Relaxed structures: amorphous Ge22As13Te65

A learned potential made each cell by melting and quenching, and DFT then relaxed it at 0 K.

A cell of the glass, with its volume free (As14Ge23Te68), relaxed in r2SCAN+rVV10:
105
Lattice="15.2028 0 0 0 15.2028 0 0 0 15.2028" pbc="T T T"
Te 2.527 9.795 0.45
Te 14.291 12.252 0.464
Te 7.123 0.134 0.64
Te 7.801 2.809 0.615
Ge 3.225 7.25 0.584
Te 14.187 8.08 0.584
Te 10.567 14.743 0.58
As 5.688 7.033 0.836
Te 10.451 9.741 0.904
Te 13.316 14.824 0.961
Te 4.249 13.314 1.078
Te 13.614 4.726 1.505
As 11.398 3.363 1.681
Te 3.813 2.065 2.025
Te 5.766 9.425 1.959
Te 15.103 2.508 2.233
Ge 5.989 3.421 2.419
Ge 12.328 8.591 2.352
Te 9.78 5.283 2.55
Te 1.792 6.31 2.594
As 7.943 12.453 2.566
As 2.119 13.005 2.701
Ge 5.447 0.018 2.85
As 6.069 5.806 2.941
Te 1.907 10.418 3.162
Te 10.2 13.705 3.15
As 9.296 10.637 3.615
Ge 11.492 6.74 3.897
Te 7.611 8.649 3.948
Te 13.236 10.433 3.953
Ge 3.866 5.861 4.066
Te 14.518 14.212 4.131
Ge 14.056 1.558 4.437
Te 7.116 2.301 4.525
Ge 2.195 1.625 4.641
As 7.002 13.318 4.71
Te 11.401 1.515 4.777
Ge 3.23 13.064 4.948
Te 5.233 11.415 4.969
Te 13.228 5.365 5.411
Te 15.135 8.276 5.565
Te 3.214 3.89 5.842
Te 10.21 7.92 5.821
Te 4.197 7.626 5.935
Te 9.097 12.05 5.918
Ge 11.602 10.275 6.1
Te 1.294 11.771 6.201
Te 3.706 0.041 6.265
Ge 5.8 3.634 6.366
Ge 11.575 3.628 6.473
Te 6.556 6.17 6.459
Te 0.119 2.209 6.576
As 0.151 14.206 6.667
Ge 11.559 0.298 7.239
Te 9.348 4.635 7.401
Te 8.957 0.11 7.462
Te 12.956 13.332 7.609
Te 1.108 6.75 7.677
Te 13.791 9.538 7.65
Te 6.96 9.368 8.286
Ge 8.614 2.414 8.657
Te 12.347 2.354 8.652
Te 5.982 2.5 8.721
As 14.193 5.507 8.657
Te 2.727 10.251 8.84
Te 5.785 13.236 8.803
Te 12.367 7.401 9.248
As 9.346 12.353 9.447
Te 1.767 14.369 9.698
Te 8.284 7.475 9.759
Te 4.089 6.26 9.973
As 7.132 11.356 10.047
Ge 3.551 12.472 9.962
Te 1.615 3.031 10.117
Te 10.765 10.419 10.431
Ge 3.462 8.666 10.815
Te 0.305 5.427 10.99
Te 9.601 2.247 11.125
Te 11.001 5.75 11.341
Ge 6.262 6.786 11.288
Te 11.726 14.895 11.416
Te 14.365 8.49 11.525
Te 13.409 12.53 11.491
Ge 9.387 13.589 11.587
Te 7.725 0.396 11.882
Ge 0.515 13.84 11.957
Ge 8.827 9.621 12.228
Te 5.473 8.97 12.511
Te 4.216 12.29 12.467
Ge 1.836 2.275 12.599
Te 1.673 9.078 12.724
Te 12.868 4.285 12.803
Te 7.281 5.031 12.897
Te 3.884 0.767 13.161
Te 14.952 0.832 13.182
As 3.008 6.115 13.537
Te 8.622 12.049 13.525
As 1.855 12.533 13.614
Te 10.644 7.931 13.745
Ge 12.971 9.28 13.732
Te 4.841 4.263 14.034
Ge 12.227 11.759 14.022
Te 11.063 2.786 14.307
Te 1.427 4.19 14.401
As 2.356 14.684 14.862

A cell of the glass, with its volume free (As12Ge22Te64), relaxed in r2SCAN+rVV10:
98
Lattice="14.8366 0 0 0 14.8366 0 0 0 14.8366" pbc="T T T"
As 10.772 12.866 0.03
Te 12.417 1.985 0.36
As 3.149 10.011 0.519
Te 13.202 11.109 0.484
Te 8.751 11.013 0.718
As 6.378 5.496 0.795
Te 0.588 4.448 0.968
Te 8.363 7.22 0.965
Te 5.068 13.81 1.012
As 5.347 9.081 1.212
Te 0.068 7.072 1.745
Te 4.397 6.797 1.98
Te 10.37 3.735 2.089
Te 11.069 13.639 2.525
Ge 2.7 14.004 2.459
Te 2.174 11.32 2.575
Ge 13.668 12.715 2.64
Te 7.226 1.046 2.939
Te 3.545 3.132 3.013
As 9.502 6.119 3.028
Ge 7.954 12.118 3.205
Te 12.005 8.648 3.327
Te 5.563 10.446 3.487
Te 14.689 1.355 3.955
Te 7.21 5.287 3.966
Te 1.548 7.076 4.088
Te 12.837 4.904 4.196
Ge 5.118 1.447 4.268
Te 8.065 9.695 4.402
Ge 12.98 10.87 4.39
Ge 1.554 3.182 4.721
As 8.238 3.067 4.967
Te 3.758 14.188 5.01
Te 10.952 0.977 5.404
Ge 12.941 2.593 5.541
Ge 12.044 7.134 5.504
Ge 0.394 5.264 5.721
Te 0.375 9.967 5.746
Te 11.041 10.671 6.138
Te 8.147 13.853 6.314
Te 13.288 14.008 6.33
Te 5.954 2.783 6.398
As 4.999 5.814 6.36
As 10.079 4.13 6.486
Te 3.928 8.363 6.549
As 6.228 12.013 6.635
Te 9.745 6.688 6.723
Te 2.582 2.289 6.983
Te 13.865 7.86 7.345
Te 0.518 12.202 7.444
Te 2.679 5.062 7.484
Ge 11.697 12.549 7.832
Te 13.608 3.228 8.06
Ge 5.671 8.62 8.419
Te 7.516 10.55 8.449
Te 4.568 13.11 8.376
Te 6.573 6.161 8.498
Ge 9.865 3.357 8.839
Te 9.409 13.464 8.803
Te 7.485 2.225 9.126
Te 11.75 1.546 9.17
Ge 12.065 6.522 9.325
Te 10.899 8.925 9.435
Te 1.773 9.381 9.924
Te 13.208 11.962 9.935
Ge 5.643 11.893 10.42
Te 0.741 14.83 10.372
Te 3.328 1.007 10.5
As 1.55 6.801 10.534
Te 3.703 3.816 10.666
Te 10.196 5.14 10.698
Te 4.428 9.265 10.719
Ge 13.939 6.509 11.098
Te 10.943 12.206 11.651
Ge 10.312 9.618 11.805
Te 7.587 2.21 11.897
Te 14.301 3.965 11.889
Te 7.692 9.237 12.098
Te 3.34 12.566 12.12
Te 7.307 13.458 12.26
Ge 5.54 3.709 12.517
Ge 0.331 14.05 12.897
Te 6.203 6.139 13.021
Te 2.175 6.948 13.08
Te 12.656 14.694 13.226
Ge 1.927 4.229 13.279
Te 13.917 7.824 13.385
As 10.247 1.881 13.539
Te 0.54 11.507 13.499
Te 11.091 7.89 13.573
Ge 6.969 11.254 13.635
As 4.008 0.401 13.692
Ge 13.109 4.618 14.294
Ge 4.542 11.72 14.277
Te 1.548 0.849 14.516
Te 9.074 4.031 14.455
Te 8.736 14.789 14.664
Te 4.786 2.75 14.79

A cell of the glass, with its volume free (As14Ge22Te66), relaxed in r2SCAN+rVV10:
102
Lattice="15.1564 0 0 0 15.1564 0 0 0 15.1564" pbc="T T T"
Ge 5.839 4.101 0.262
Te 11.389 6.655 0.305
Te 5.041 9.159 0.35
Te 8.613 7.436 0.419
Ge 13.22 1.951 0.594
Te 8.653 3.423 0.557
Ge 14.818 0.073 0.728
Te 3.092 4.887 0.857
Ge 14.931 7.512 1.339
Ge 8.62 9.876 1.382
Te 3.032 12.7 1.35
As 10.856 13.963 1.378
Ge 1.475 2.882 1.474
Ge 2.882 10.046 1.502
As 6.426 11.118 1.453
Te 6.637 0.141 1.695
As 14.338 3.816 1.735
Te 12.649 8.553 2.028
Te 11.368 1.354 2.266
Te 6.659 6.815 2.945
Te 8.726 13.797 2.918
Te 4.336 4.099 3.339
Te 1.091 6.394 3.346
Te 0.165 14.86 3.278
Te 11.889 12.628 3.418
Te 2.261 2.127 3.84
Te 9.708 9.671 3.768
Te 0.094 10.56 3.845
As 2.533 9.471 3.912
Te 10.506 5.114 3.998
Te 6.152 10.6 4.03
Ge 8.913 7.186 4.269
As 3.726 11.623 4.32
Ge 12.829 15.06 4.413
Te 7.1 3.188 4.761
Te 5.876 14.206 4.966
Te 14.153 6.507 5.074
Te 4.882 6.69 5.174
Te 10.361 1.578 5.583
Ge 14.357 9.032 5.762
As 9.254 4.075 6.099
Te 13.419 2.864 6.288
Ge 6.484 1.196 6.363
Te 9.328 13.128 6.641
Te 12.047 9.735 6.71
Te 6.282 8.539 6.818
Te 8.61 6.969 6.855
Te 3.755 11.288 6.913
Te 3.603 3.937 6.957
Ge 8.691 0.446 7.297
As 5.37 13.33 7.411
Te 13.195 13.958 7.357
Te 0.815 13.929 7.576
Te 4.255 1.454 7.77
Ge 12.048 1.242 7.942
Te 0.626 9.305 7.969
Te 0.558 6.207 8.185
Te 0.29 3.235 8.271
Te 7.515 12.007 8.381
Te 7.422 4.263 9.031
Ge 4.974 4.926 8.963
Te 11.872 5.244 9.138
As 13.243 9.041 9.06
Te 4.54 7.534 9.207
Te 9.606 0.993 9.645
Ge 13.144 2.937 9.668
As 13.593 11.388 9.837
Ge 1.281 13.411 10.167
Te 3.869 14.106 10.443
Te 6.965 0.445 10.633
Te 8.242 7.851 10.716
As 0.803 5.908 10.794
Te 3.924 3.431 10.931
Te 10.039 12.2 10.897
Te 5.356 10.456 11.023
Te 10.893 8.49 11.115
Te 0.729 10.993 11.097
Te 14.78 15.112 11.27
Ge 6.631 3.001 11.538
Te 2.812 7.457 11.549
As 12.057 6.087 11.587
Te 14.255 7.626 11.853
As 12.321 11.414 11.963
Te 14.006 3.359 12.161
Ge 4.699 12.533 12.443
As 7.088 9.265 12.646
Ge 13.169 13.643 12.693
Te 11.035 0.007 12.921
Ge 8.544 11.31 12.901
Ge 3.485 5.218 12.978
Te 10.097 3.943 13.404
Te 5.992 5.884 13.424
Ge 12.131 2.273 13.583
Te 2.461 12.428 13.833
Te 6.834 13.104 13.848
Te 5.302 1.797 14.013
As 7.748 1.113 14.707
Te 1.863 1.014 14.868
Te 14.464 5.476 14.855
Te 10.277 11.09 14.904
Te 1.157 9.098 14.962
Te 14.091 12.9 15.024

A cell of the glass, with its volume free (As12Ge22Te64), relaxed in r2SCAN+rVV10:
98
Lattice="14.8749 0 0 0 14.8749 0 0 0 14.8749" pbc="T T T"
Te 8.508 0.047 0.059
Te 12.122 1.995 0.153
Ge 13.981 3.832 0.187
Ge 11.485 7.015 0.25
Te 0.646 7.772 0.266
As 13.765 9.898 0.498
Te 1.576 3.154 0.692
Te 11.466 12.247 0.805
Te 8.055 9.227 1.001
Te 5.923 11.768 0.968
Te 13.177 5.746 1.848
Ge 4.019 9.319 1.896
Te 5.766 2.473 2.042
As 9.872 7.611 2.094
Ge 5.795 14.481 2.055
Ge 0.974 11.148 2.33
Te 9.11 4.111 2.549
Te 3.041 14.324 2.472
Te 13.954 13.129 2.576
Te 2.004 7.496 2.702
Te 12.528 1.772 2.933
Ge 10.039 11.641 2.961
As 7.509 11.286 3.081
Ge 8.092 1.794 3.3
Te 2.172 3.629 3.358
Te 5.374 5.657 3.455
Te 6.07 8.328 3.462
Te 10.902 9.281 3.811
As 11.322 3.907 3.921
Te 14.778 9.339 4.034
Te 2.701 12.126 4.142
Ge 2.63 1.247 4.379
Te 6.935 13.726 4.45
Te 10.785 13.523 4.657
Te 0.396 0.453 5.442
Te 13.545 11.43 5.731
Te 6.897 2.209 5.843
Te 10.532 2.407 6.006
Te 0.134 3.197 5.972
Te 4.307 5.634 6.008
Ge 4.503 1.151 6.074
Te 13.927 6.414 6.119
Te 8.46 6.071 6.209
Te 2.368 9.337 6.176
Te 5.001 13.457 6.515
Te 8.6 10.355 6.603
Ge 9.842 12.546 6.911
Ge 6.414 4.55 7.411
Ge 10.263 4.584 7.421
Ge 0.581 10.971 7.436
Ge 0.845 7.559 7.667
As 8.531 14.283 8.047
Ge 12.658 5.145 8.066
Te 4.286 9.933 8.139
Te 3.486 2.211 8.242
Te 1.368 13.284 8.335
Te 12.745 14.819 8.4
Te 14.031 2.942 8.635
Te 6.873 7.316 8.683
Te 11.851 12.145 8.669
As 10.334 0.933 8.904
Te 2.425 6.069 9.016
Te 10.902 8.157 9.058
Te 14.723 9.321 9.334
Te 7.537 10.534 9.373
As 4.523 0.34 9.74
Te 9.43 4.088 9.84
Ge 9.017 6.662 10.081
As 8.106 13.008 10.117
Ge 2.971 8.586 10.172
Te 12.708 6.467 10.306
Te 6.697 1.44 10.629
Ge 1.258 12.965 10.929
As 10.366 12.593 10.985
As 5.866 3.913 11.067
Te 5.39 7.538 11.178
Te 10.339 0.296 11.491
Te 3.482 11.69 11.63
Te 0.733 0.577 11.72
Ge 3.286 1.128 11.745
Te 13.964 11.7 11.672
Te 3.343 3.72 11.803
Te 12.636 2.41 11.869
Te 6.272 10.017 12.177
Te 14.534 4.406 12.585
Te 8.679 7.158 12.638
Te 7.054 3.986 13.409
As 2.55 8.637 13.441
Te 12.547 8.694 13.374
Te 10.352 5.183 13.68
Ge 7.303 12.819 13.692
Te 4.442 0.083 13.876
Te 9.408 11.03 13.956
Ge 0.248 11.505 14.013
As 2.711 11.033 14.093
Ge 6.472 1.664 14.477
Te 4.484 7.545 14.779
Te 14.713 13.95 14.869

A cell of the glass, with its volume free (As14Ge22Te66), relaxed in r2SCAN+rVV10:
102
Lattice="15.117 0 0 0 15.117 0 0 0 15.117" pbc="T T T"
As 8.492 12.727 0.106
Te 11.1 12.887 0.467
Te 0.407 13.564 0.567
Te 11.62 1.827 0.753
Te 1.397 4.651 1.083
As 8.156 3.298 1.243
Te 4.685 13.099 1.166
Te 7.848 0.709 1.53
Ge 8.835 9.428 1.57
Te 11.464 9.207 1.795
As 8.24 7.037 1.883
As 5.788 7.497 2.01
As 13.95 5.151 2.232
Te 0.715 10.838 2.184
Ge 2.41 13.932 2.215
As 2.816 6.541 2.301
Te 4.997 10.586 2.265
As 10.255 0.218 2.412
Te 2.735 1.366 2.647
Te 14.684 7.68 2.774
Te 4.919 5.061 2.938
Te 11.183 5.643 2.962
As 10.544 2.798 3.107
Te 13.718 0.11 3.27
Te 7.553 10.913 3.404
Ge 12.758 2.314 4.218
Ge 11.081 9.268 4.37
Te 1.609 12.8 4.411
Te 10.797 11.854 4.543
Te 14.579 4.163 4.559
Te 1.534 6.906 4.559
Ge 3.461 0.833 5.111
Te 8.905 8.016 5.197
Te 8.627 3.737 5.313
Ge 10.322 5.758 5.429
Te 8.572 14.892 5.421
Ge 4.045 4.777 5.7
Te 4.178 13.449 5.671
Te 5.447 2.4 5.765
Te 12.579 14.223 5.778
Te 12.949 8.615 6.059
Te 6.071 6.38 6.632
Te 4.536 8.667 6.603
Te 1.534 1.637 6.691
Ge 9.553 1.71 6.768
Te 12.296 1.717 6.827
Ge 10.11 11.538 7.043
Ge 6.699 13.923 7.065
Te 7.53 11.339 7.262
Te 11.825 5.091 7.528
Te 0.63 11.335 7.565
Ge 11.292 9.518 7.942
Te 10.926 13.655 8.346
Te 0.714 7.395 8.405
Ge 2.99 8.68 8.731
Te 3.837 4.733 8.762
Te 9.25 8.048 8.752
Te 2.885 0.697 8.9
Ge 5.068 2.303 8.877
Te 15.096 13.688 8.957
Ge 8.744 1.744 9.133
Te 7.498 4.049 9.124
As 2.661 11.104 9.192
As 14.883 3.301 9.362
Ge 10.118 4.66 9.57
Te 7.174 14.843 9.607
Ge 12.853 12.672 9.89
Te 12.678 10.066 10.088
Ge 1.817 4.335 10.292
Te 6.397 11.084 10.266
Te 10.813 2.321 10.627
Te 13.655 5.241 10.815
Te 14.427 1.26 10.917
As 1.089 6.627 10.938
Te 3.978 7.584 10.941
Ge 8.861 12.153 10.935
Te 10.195 6.832 11.058
Te 1.202 10.695 11.369
Ge 5.061 2.128 11.561
Te 12.183 13.677 12.213
Te 3.118 13.97 12.266
Te 6.884 3.877 12.381
Ge 1.453 0.939 12.53
Te 2.763 3.303 12.494
Ge 3.328 9.704 12.46
Te 9.789 10.132 12.674
Te 5.205 11.524 12.791
Te 8.015 13.797 12.906
Te 14.126 4.098 13.324
As 12.003 11.434 13.53
Te 4.779 0.599 13.761
Ge 0.912 6.137 13.895
Te 10.784 5.179 14.2
As 9.586 2.79 14.392
Te 8.416 6.661 14.394
Te 13.817 7.572 14.415
Te 5.1 7.173 14.645
Te 14.994 10.107 14.619
As 7.997 10.402 14.565
Te 2.66 8.745 14.805
Te 0.34 1.204 14.88
Te 5.889 3.444 14.991

A cell of the glass, with its volume free (As12Ge22Te64), relaxed in r2SCAN+rVV10:
98
Lattice="15.0369 0 0 0 15.0369 0 0 0 15.0369" pbc="T T T"
Ge 7.326 14.527 0
Te 13.154 12.214 0.25
Te 9.48 10.374 0.472
Ge 6.168 1.575 0.626
As 11.08 4.93 0.681
As 0.085 3.938 0.81
Te 4.212 5.112 0.757
Ge 12.93 14.997 0.78
Ge 3.825 13.699 0.919
Te 6.15 12.484 1.144
Te 9.66 14.194 1.057
As 14.185 6.139 1.465
Te 3.961 1.09 1.876
Te 12.003 2.621 1.888
Te 1.226 7.683 1.948
Te 1.735 12.581 1.87
Te 7.811 3.058 2.142
Te 6.284 8.535 2.319
Ge 9.804 1.343 2.529
Ge 2.639 5.61 2.758
Te 12.49 8.974 2.924
Ge 9.952 9.53 2.907
Te 1.078 3.579 3.177
Te 8.548 7.337 3.342
Te 13.102 13.621 3.307
Te 2.865 9.844 3.967
Te 9.459 11.677 4.341
Te 7 14.785 4.384
Te 11.208 5.328 4.525
Ge 4.882 8.273 4.503
Te 9.596 0.564 5.049
Te 5.567 2.032 5.031
Te 3.963 5.872 4.956
Te 4.264 12.023 4.967
Ge 12.364 7.566 5.114
Te 13.944 11.726 5.233
Te 12.951 0.54 5.35
Te 14.802 6.989 5.723
Ge 11.424 11.208 5.982
Te 1.069 14.979 5.997
As 12.16 3.582 6.364
As 8.102 4.408 6.664
Te 6.217 8.746 6.668
Te 11.176 8.865 7.048
As 6.935 2.271 7.265
Ge 13.998 5.045 7.269
Ge 13.778 13.815 7.297
Te 1.332 3.961 7.399
Ge 4.878 10.959 7.36
Te 2.172 10.008 7.584
Te 3.21 14.054 7.661
Ge 10.236 4.013 7.92
Te 7.169 12.953 7.857
Ge 0.54 1.574 8.03
As 5.068 5.707 8.312
Te 11.276 12.322 8.368
Te 9.543 14.451 8.413
As 7.525 5.788 8.594
Te 13.08 1.484 8.65
Te 4.88 3.067 8.706
Te 10.792 6.295 9.109
Te 1.108 12.009 9.42
Te 1.951 8.077 9.574
Te 13.4 5.673 9.717
Te 2.106 0.562 9.833
Te 7.887 9.1 9.913
Te 9.506 2.57 10.003
Ge 7.086 11.6 10.099
Te 4.516 11.741 10.537
As 7.439 4.235 10.58
Te 4.89 6.066 10.936
Ge 0.54 9.886 10.897
Te 0.282 2.827 11.407
Te 12.996 9.492 11.376
Te 14.18 13.543 11.448
As 5.806 8.505 11.472
Te 8.683 12.364 11.992
Te 8.891 5.99 12.052
Te 7.485 14.87 12.445
Ge 14.207 0.835 12.666
Te 2.87 2.673 12.669
Te 1.204 6.418 12.873
Ge 11.957 12.826 12.887
As 5.087 11.801 13.109
Te 3.506 13.852 13.348
Te 5.916 2.785 13.42
Te 12.3 4.806 13.396
Te 11.677 0.583 13.454
Te 6.902 7.261 13.549
Te 1.191 10.203 13.461
As 13.109 9.018 13.981
Ge 13.977 6.693 14.123
Te 10.568 8.263 14.148
Te 3.791 9.685 14.092
Ge 2.093 4.478 14.416
Ge 0.65 12.973 14.39
Te 8.736 4.166 14.621
Te 0.348 0.733 14.998
